Relaxed structures: Al0.4375Ga0.5625As/GaAs0.9375P0.0625 on AlAs0.75P0.25(001)

Each layer is strained to the substrate's lattice, and an alloy is one quasirandom cell.

Bulk Al0.4375Ga0.5625As, strained in its (001) plane (7 Al, 16 As and 9 Ga atoms), relaxed in r2SCAN+rVV10:
32
Lattice="7.9408 0 0 0 7.9408 0 0 0 11.3927" pbc="T T T"
Al 0 3.972 0.711
Ga 3.972 3.972 0.717
Al 0 7.939 0.711
Ga 3.972 7.939 0.717
As 1.983 0.001 2.138
As 5.958 0 2.139
As 1.984 3.97 2.136
As 5.957 3.97 2.138
Al 1.988 1.987 3.561
Ga 5.952 1.987 3.564
Ga 1.988 5.954 3.56
Ga 5.953 5.954 3.561
As 0.001 1.983 4.983
As 3.969 1.985 4.986
As 0 5.958 4.981
As 3.97 5.956 4.984
Al 7.94 0 6.407
Ga 3.972 3.972 6.406
Ga 7.939 3.972 6.404
Ga 3.973 7.94 6.407
As 1.985 0.001 7.831
As 5.957 0.001 7.833
As 1.986 3.97 7.831
As 5.955 3.969 7.833
Al 1.986 1.985 9.255
Al 5.955 1.984 9.26
Al 1.985 5.956 9.252
Ga 5.953 5.955 9.255
As 0.001 1.985 10.681
As 3.97 1.986 10.683
As 0.001 5.955 10.679
As 3.968 5.955 10.681

A superlattice of the two layers (10 Al, 47 As, 38 Ga and 1 P atoms), relaxed in r2SCAN:
96
Lattice="7.9408 0 0 0 7.9408 0 0 0 34.057" pbc="T T T"
Al 0.001 0.003 0.708
Al 0.001 3.967 0.707
Ga 3.971 3.972 0.721
Ga 3.971 7.94 0.723
As 1.98 0.005 2.138
As 5.961 0.002 2.137
As 1.982 3.965 2.136
As 5.96 3.968 2.135
Al 1.986 1.987 3.563
Ga 5.952 1.987 3.564
Ga 1.986 5.954 3.555
Ga 5.954 5.954 3.557
As 0.001 1.982 4.983
As 3.969 1.986 4.984
As 0 5.959 4.98
As 3.97 5.956 4.979
Ga 3.973 3.973 6.403
Ga 7.939 3.973 6.401
Ga 3.974 7.939 6.404
Al 7.94 7.94 6.406
As 1.985 0 7.828
As 5.957 0.001 7.83
As 1.987 3.97 7.828
As 5.955 3.967 7.83
Al 1.985 5.956 9.246
Al 1.987 1.985 9.251
Al 5.954 1.984 9.257
Ga 5.952 5.954 9.251
As 0.001 1.985 10.674
As 3.969 1.987 10.677
As 0.001 5.955 10.673
As 3.967 5.954 10.675
Al 0 3.972 12.094
Ga 3.973 3.973 12.105
Al 0 7.939 12.094
Ga 3.973 7.939 12.104
As 1.982 0.002 13.521
As 5.96 0.001 13.523
As 1.982 3.969 13.521
As 5.96 3.969 13.523
Al 1.99 1.985 14.944
Ga 1.985 5.956 14.943
Ga 5.955 5.956 14.944
Ga 5.952 1.985 14.951
As 0.003 1.985 16.362
As 3.968 1.985 16.369
As 0 5.956 16.366
As 3.97 5.956 16.367
Ga 7.939 0.002 17.787
Ga 3.972 3.971 17.789
Ga 7.939 3.969 17.787
Ga 3.972 7.94 17.789
As 1.984 0.002 19.207
As 5.958 0.001 19.209
As 1.984 3.969 19.207
As 5.958 3.97 19.209
Ga 1.981 1.985 20.631
Ga 5.959 1.985 20.631
Ga 1.984 5.956 20.624
Ga 5.957 5.956 20.625
As 3.97 1.985 22.043
As 0 5.956 22.044
As 3.97 5.956 22.039
As 0 1.985 22.063
Ga 0 3.981 23.475
Ga 3.97 3.971 23.458
Ga 0 7.93 23.475
Ga 3.97 7.94 23.458
As 1.994 3.98 24.886
As 5.947 3.98 24.885
As 1.994 7.931 24.886
As 5.947 7.931 24.885
Ga 1.988 1.985 26.285
Ga 5.952 1.985 26.285
Ga 2.031 5.956 26.324
Ga 5.909 5.956 26.324
As 0 1.985 27.699
As 3.97 1.985 27.701
As 0 5.956 27.696
P 3.97 5.956 27.698
Ga 0 3.973 29.112
Ga 3.97 4.016 29.073
Ga 0 7.938 29.112
Ga 3.97 7.895 29.073
As 1.996 3.979 30.512
As 5.945 3.979 30.511
As 1.996 7.932 30.512
As 5.945 7.933 30.511
Ga 1.997 1.985 31.923
Ga 5.944 1.985 31.923
Ga 1.985 5.956 31.938
Ga 5.954 5.956 31.937
As 0 1.985 33.337
As 3.97 1.985 33.358
As 3.971 5.956 33.359
As 7.939 5.956 33.357
